Relaxed structures: amorphous SiO2/HfO2 with an oxide layer of 75% Ac and 25% Zr

Each slab has the added oxide between SiO2 below and HfO2 above. Learned potentials melted, quenched and relaxed it. DFT then relaxed only its middle, for up to 12 steps.

A slab (Ac6Hf24O109Si24Zr2), relaxed in r2SCAN:
165
Lattice="10.5 0 0 0 10.5 0 0 0 30" pbc="T T F"
O 7.371 4.934 5.428
O 4.651 5.591 5.4
O 2.756 3.813 5.636
O 6.246 7.569 5.615
O 1.428 1.684 5.675
O 9.384 2.866 5.67
O 9.777 0.232 5.94
Si 6.162 5.963 5.917
O 4.251 1.66 6.102
Si 10.389 1.69 6.244
Si 3.29 5.213 6.219
O 2.093 6.323 6.231
O 6.211 10.37 6.241
Si 2.782 2.344 6.324
O 6.855 2.518 6.28
Si 8.045 3.649 6.256
O 8.3 8.687 6.388
O 0.492 8.458 6.578
Si 6.706 8.83 6.561
Si 5.757 1.38 6.715
Si 9.676 9.382 6.823
Si 1.117 7.121 7.27
O 6.214 5.723 7.523
O 8.59 4.231 7.696
O 3.717 4.89 7.749
O 10.267 6.33 7.756
O 10.495 1.789 7.875
O 2.528 2.356 7.943
O 6.161 8.542 8.058
O 5.701 1.542 8.328
O 9.468 9.701 8.394
Si 9.78 4.975 8.522
O 2.06 7.514 8.541
O 0.676 4.146 8.56
Si 5.046 5.304 8.554
Si 1.121 2.605 8.717
O 1.524 10.255 8.754
O 5.511 4.006 9.423
O 4.779 6.653 9.401
Si 5.253 8.191 9.371
Si 2.201 8.873 9.376
Si 0.075 9.989 9.592
Si 5.432 2.388 9.671
O 3.817 9.041 9.675
O 9.231 5.207 9.982
O 4.011 1.901 10.254
O 1.378 2.316 10.268
O 0.936 8.823 10.47
O 9.866 0.396 10.746
O 6.128 8.506 10.711
O 6.552 1.943 10.758
Si 2.781 2.573 11.09
O 3.103 4.022 11.587
O 6.15 6.037 11.754
Si 6.661 7.53 11.946
Ac 8.185 4.63 11.959
O 8.311 7.435 12.084
Si 9.529 0.613 12.332
O 2.61 1.481 12.291
Si 6.607 1.875 12.42
O 8.29 1.655 12.565
Ac 4.04 9.7 12.636
O 2.966 7.411 12.676
O 6.217 3.348 12.906
O 0.233 7.588 13.118
O 9.089 9.731 13.053
O 5.802 0.727 13.162
O 0.235 1.138 13.282
Ac 4.324 5.16 13.312
Si 9.226 8.12 13.275
O 6.091 8.2 13.274
Si 1.8 1.505 13.727
Si 1.717 7.179 13.68
O 9.496 4.333 13.844
O 1.756 5.635 14.147
O 2.654 0.409 14.492
O 1.774 2.92 14.456
O 8.593 7.796 14.72
O 6.297 5.735 14.802
O 4.558 9.174 14.944
Hf 0.411 4.332 15.043
O 1.978 8.14 14.972
Zr 6.194 7.638 15.36
Si 3.389 8.338 15.766
Ac 8.748 0.806 15.864
O 4.229 6.95 15.87
Ac 4.749 0.995 16.073
O 6.916 2.098 16.062
O 10.417 5.769 16.453
O 6.88 9.603 16.549
O 10.112 3.13 16.589
Hf 9.3 7.386 16.674
O 10.098 9.274 16.666
O 7.383 6.988 16.947
Ac 6.721 4.386 16.957
O 3.127 9.284 17.017
O 4.417 3.24 17.097
Hf 0.08 4.203 18.243
O 8.641 0.282 18.417
O 1.752 2.979 18.427
O 1.824 5.461 18.364
O 1.693 0.304 18.536
O 5.139 0.313 18.483
O 8.711 4.996 18.507
O 5.071 5.448 18.479
O 5.095 8.282 18.548
Hf 3.466 4.158 18.585
Hf 6.754 9.406 18.576
Zr 0.017 9.595 18.632
O 9.415 7.807 18.708
Hf 3.344 9.308 19.014
O 1.484 8.295 19.113
O 6.933 2.546 19.577
O 10.175 2.707 19.724
Hf 1.687 1.657 19.945
O 7.107 7.829 19.874
Hf 8.594 1.51 20.043
O 3.658 2.67 19.979
Hf 8.552 6.35 19.983
Hf 5.289 6.73 19.973
Hf 5.296 1.525 20.08
Hf 1.852 6.567 20.068
O 0 5.611 20.439
O 3.525 7.797 20.367
O 6.908 0.083 20.472
O 3.408 0.197 20.525
O 10.388 0.176 20.473
O 3.42 5.292 20.493
O 6.877 5.401 20.573
O 5.18 1.313 22.146
O 8.689 1.316 22.144
O 1.686 6.563 22.148
O 5.184 6.564 22.148
O 8.687 6.567 22.146
O 1.686 1.315 22.152
O 1.684 4.041 22.342
O 5.181 4.042 22.337
O 8.683 4.044 22.338
O 1.687 9.29 22.34
O 5.183 9.292 22.344
O 8.686 9.296 22.34
Hf 3.433 5.162 22.633
Hf 6.933 5.161 22.631
Hf 10.433 5.161 22.631
Hf 3.434 10.411 22.637
Hf 6.934 10.409 22.631
Hf 10.437 10.412 22.633
Hf 1.684 2.577 23.733
Hf 5.182 2.576 23.727
Hf 8.684 2.575 23.726
Hf 1.684 7.826 23.731
Hf 5.184 7.825 23.732
Hf 8.685 7.828 23.728
O 3.435 1.287 24.106
O 6.935 1.286 24.097
O 10.434 1.286 24.103
O 3.434 6.536 24.103
O 6.936 6.537 24.1
O 10.435 6.538 24.1
O 3.434 3.728 24.159
O 6.931 3.726 24.153
O 10.431 3.727 24.157
O 3.433 8.977 24.164
O 6.934 8.977 24.157
O 10.435 8.979 24.157

A slab (Ac6Hf24O109Si24Zr2), relaxed in r2SCAN:
165
Lattice="10.5 0 0 0 10.5 0 0 0 30" pbc="T T F"
O 0.847 8.879 5.225
O 0.932 1.259 5.441
O 0.265 6.257 5.552
O 2.784 7.264 5.568
Si 1.23 7.497 5.995
O 1.045 3.868 6.146
Si 0.783 10.255 6.076
O 8.918 4.305 6.214
O 5.348 8.243 6.178
O 4.71 5.647 6.305
Si 4.135 7.156 6.424
Si 10.377 4.962 6.459
Si 1.398 2.364 6.57
O 9.794 10.191 6.673
O 8.168 1.87 6.796
O 2.973 2.084 6.872
O 4.761 0.127 6.962
O 6.418 3.913 6.992
O 2.071 10.156 7.095
Si 7.937 3.423 7.169
Si 5.804 9.42 7.246
O 7.31 9.97 7.177
Si 8.584 0.428 7.42
Si 3.33 0.616 7.501
Si 5.347 4.935 7.621
O 1.03 7.616 7.625
O 0.608 2.029 7.951
O 10.328 5.417 8.021
O 3.703 7.353 7.983
O 4.253 4.157 8.53
O 5.888 6.121 8.643
O 8.192 3.64 8.743
O 5.713 8.797 8.749
Si 0.256 6.779 8.79
O 9.165 0.664 8.941
Si 4.938 7.411 9.04
O 3.46 0.611 9.108
Si 10.44 1.551 9.351
O 9.572 7.485 9.626
Si 3.875 3.703 9.993
O 1.342 6.278 9.984
O 2.551 2.792 10.063
O 1.032 0.678 10.202
O 9.996 2.746 10.334
Si 8.7 3.722 10.273
Si 2.604 1.191 10.368
O 5.17 2.847 10.398
O 4.357 7.633 10.49
O 9.094 5.197 10.688
O 3.506 4.978 10.933
Si 9.07 6.779 11.058
O 7.58 3.222 11.334
Si 1.988 5.639 11.326
O 7.519 7.195 11.373
O 6.392 0.881 11.619
Si 6.162 2.522 11.623
O 2.981 0.879 11.886
O 8.949 10.283 11.935
Si 4.14 7.562 12.037
O 2.7 6.831 12.334
O 9.972 7.061 12.324
O 1.401 4.638 12.397
Si 7.498 10.494 12.467
O 5.346 6.778 12.788
Si 6.872 7.485 12.839
O 3.867 8.879 12.9
O 6.645 9.135 12.877
Ac 0.598 0.044 12.96
O 5.351 2.92 12.952
Ac 3.433 4.379 13.826
Ac 4.688 0.622 13.852
O 7.416 0.892 13.889
O 9.957 1.845 14.074
O 7.573 6.928 14.13
O 0.797 8.425 14.242
Hf 2.673 8.097 14.422
Ac 9.843 6.612 14.732
Si 8.784 1.079 14.802
O 2.651 10.137 14.789
O 2.146 6.202 15.018
O 9.253 10.043 15.087
O 3.626 2.398 15.211
O 6.553 3.397 16.032
O 3.757 7.976 16.203
O 8.347 1.511 16.336
O 4.073 4.805 16.372
Zr 4.749 2.941 16.745
O 5.141 0.754 16.781
O 8.634 7.893 16.758
Si 7.763 2.921 17.008
Hf 2.6 6.113 17.012
Hf 9.018 9.73 17.079
Ac 2.703 10.163 17.108
O 8.882 4.045 17.195
O 1.179 4.696 17.16
O 0.334 0.344 17.445
O 1.307 7.733 17.549
Ac 5.987 7.649 17.69
O 7.272 9.862 18.192
O 6.907 2.427 18.356
Zr 10.469 4.213 18.631
O 3.968 6.362 18.602
O 4.17 2.22 18.672
Hf 5.75 0.691 18.768
O 4.563 9.474 18.834
O 9.4 6.008 18.942
O 9.386 2.365 19.022
O 9.749 9.337 19.083
Hf 0.342 7.462 19.282
Hf 0.256 0.913 19.355
O 1.347 2.728 19.544
O 1.366 5.643 19.619
O 2.127 0.278 19.756
O 7.161 7.657 19.942
O 6.977 4.346 20.327
O 7.076 0.7 20.418
Hf 3.133 2.377 20.367
Hf 8 2.642 20.442
Hf 3.161 6.091 20.402
O 1.956 7.995 20.359
Hf 8.203 9.403 20.424
Hf 8.162 5.92 20.531
Hf 3.418 9.371 20.537
O 3.863 4.194 20.848
O 4.367 0.743 20.932
O 9.477 4.187 20.92
O 9.613 0.566 20.987
O 4.408 7.651 21.018
O 9.526 7.682 21.01
O 3.094 2.446 22.591
O 8.341 2.444 22.588
O 3.089 5.937 22.593
O 8.339 5.937 22.595
O 3.093 9.436 22.595
O 8.341 9.434 22.593
O 0.367 2.44 22.788
O 5.618 2.439 22.783
O 0.365 5.939 22.797
O 5.616 5.938 22.791
O 0.367 9.437 22.791
O 5.617 9.438 22.788
Hf 4.505 0.689 23.077
Hf 9.755 0.689 23.075
Hf 4.501 4.188 23.076
Hf 9.752 4.188 23.08
Hf 4.502 7.686 23.078
Hf 9.752 7.688 23.084
Hf 1.839 2.439 24.175
Hf 7.089 2.439 24.172
Hf 1.838 5.937 24.18
Hf 7.087 5.937 24.178
Hf 1.838 9.437 24.179
Hf 7.087 9.437 24.176
O 3.132 0.691 24.547
O 8.381 0.691 24.542
O 3.13 4.188 24.55
O 3.129 7.687 24.548
O 0.692 0.689 24.602
O 5.942 0.69 24.601
O 0.689 4.187 24.607
O 5.939 4.187 24.601
O 8.381 4.187 24.552
O 0.689 7.69 24.611
O 5.939 7.689 24.604
O 8.379 7.688 24.553
